Relaxed point defects in BaMgO2 (P3121)

Each is one defect in a periodic cell, named by the atoms that it adds and removes. Nearby atoms may have rearranged, and its site needn't be the most stable one. Unless it was free, the lattice is the bulk crystal's, which may come from another functional.

One interstitial Mg atom (Ba18Mg19O36), loosely relaxed in r2SCAN:
73
Lattice="8.852 5.1107 0 0 10.2214 0 0 0 13.5059" pbc="T T T"
O 3.724 10.932 0.233
O 0.733 5.746 0.262
O 6.737 5.888 0.462
Mg 8.733 5.789 0.654
Mg 1.731 7.201 1.114
Mg 4.634 12.391 1.114
Mg 7.292 7.636 1.204
O 0.253 2.153 1.962
O 3.417 7.295 2.096
O 6.331 12.464 2.056
Ba 4.922 5.046 2.314
Ba 2.303 10.098 2.343
Ba 7.965 10.339 2.317
O 3.346 2.85 2.46
O 0.488 8.002 2.456
O 6.322 8.302 2.67
Mg 1.612 2.868 3.314
Mg 7.625 13.226 3.362
Mg 4.63 8.034 3.468
O 0.81 4.391 4.221
O 6.73 4.466 4.236
O 3.801 9.517 4.373
Ba 1.925 6.87 4.527
Ba 7.803 6.906 4.516
Ba 4.925 11.976 4.497
O 1.641 1.452 4.697
O 7.633 11.771 4.74
O 4.609 6.594 4.797
Mg 5.492 5.11 5.643
Mg 8.426 10.223 5.616
Mg 2.501 10.234 5.674
O 4.644 3.571 6.415
O 1.676 8.693 6.496
O 7.539 8.739 6.466
Ba 1.966 3.354 6.69
Ba 4.871 8.475 6.778
Ba 7.868 13.585 6.751
O 0.834 5.784 6.988
O 6.747 5.798 7.009
O 3.73 10.943 7.048
Mg 7.61 7.319 7.837
Mg 1.713 7.271 7.872
Mg 4.651 12.447 7.853
O 0.5 2.223 8.674
O 3.444 7.287 8.749
O 6.379 12.474 8.719
Ba 5.076 5.132 9.044
Ba 2.036 10.205 9.033
Ba 7.933 10.249 8.974
O 3.461 3.075 9.174
O 0.484 8.004 9.24
O 6.383 8.049 9.211
Mg 1.738 2.989 10.012
Mg 4.671 8.049 10.121
Mg 7.609 13.151 10.116
O 0.782 4.357 10.986
O 3.754 9.516 10.991
O 6.817 4.419 11.073
Ba 1.995 6.77 11.169
Ba 7.903 6.93 11.157
Ba 4.786 11.959 11.211
O 1.901 1.566 11.313
O 7.562 11.648 11.4
O 4.737 6.596 11.487
Mg 8.392 10.173 12.335
Mg 5.583 5.129 12.445
Mg 2.342 10.208 12.414
O 1.99 8.396 13.135
O 7.422 8.751 13.164
O 4.688 3.609 13.265
Ba 1.973 3.303 13.403
Ba 4.706 8.477 13.413
Ba 7.791 13.227 13.424

One interstitial Mg atom (Ba18Mg19O36, charge +1, atomic moments summing to 0.3 μB), relaxed in r2SCAN:
73
Lattice="8.852 5.1107 0 0 10.2214 0 0 0 13.5059" pbc="T T T"
O 3.828 10.875 0.231
O 0.498 6.023 0.28
O 7.067 5.566 0.363
Mg 7.564 7.318 1.106
Mg 1.56 7.512 1.085
Mg 0.027 10.167 1.103
Mg 4.622 12.399 1.109
O 0.463 1.762 1.895
O 6.299 12.37 2.06
Ba 4.877 5.162 2.247
O 3.238 7.642 2.156
O 0.306 8.598 2.342
Ba 7.79 10.217 2.274
O 3.368 2.907 2.443
O 6.346 7.929 2.48
Ba 2.565 10.238 2.458
Mg 1.64 2.829 3.306
Mg 7.549 13.264 3.313
Mg 4.681 8.048 3.468
O 0.726 4.342 4.085
O 6.582 4.423 4.235
O 4.046 9.602 4.44
Ba 7.859 6.784 4.525
Ba 1.872 6.892 4.474
O 7.721 11.796 4.648
Ba 4.956 12.104 4.559
O 1.74 1.473 4.739
O 4.52 6.592 4.759
Mg 8.438 10.203 5.545
Mg 5.416 5.138 5.651
Mg 2.604 10.237 5.698
O 7.603 8.699 6.428
O 4.584 3.625 6.496
O 1.722 8.694 6.463
Ba 1.944 3.351 6.731
Ba 7.879 13.594 6.719
Ba 4.911 8.465 6.79
O 0.866 5.794 6.901
O 6.736 5.817 6.977
O 3.742 10.917 7.128
Mg 1.736 7.262 7.846
Mg 7.62 7.314 7.847
Mg 4.64 12.441 7.876
O 6.406 12.435 8.624
O 0.484 2.221 8.756
O 3.432 7.293 8.801
Ba 7.989 10.229 8.932
Ba 5.036 5.126 9.02
Ba 2.005 10.207 9.027
O 3.449 2.994 9.245
O 0.49 7.982 9.219
O 6.407 8.092 9.206
Mg 7.587 13.097 10.04
Mg 1.725 3 10.103
Mg 4.702 8.07 10.123
O 6.752 4.335 11.001
O 0.909 4.494 11.023
O 3.641 9.417 11.088
Ba 7.875 6.821 11.183
Ba 2.014 6.902 11.23
Ba 4.787 11.943 11.16
O 7.453 11.531 11.286
O 1.774 1.626 11.503
O 4.921 6.661 11.465
Mg 8.383 10.172 12.308
Mg 5.553 5.09 12.41
Mg 2.455 10.307 12.427
O 4.731 3.518 13.206
O 7.604 8.646 13.219
Ba 7.517 13.108 13.29
O 1.24 9.129 13.365
Ba 1.984 3.496 13.458
Ba 4.874 8.45 13.454
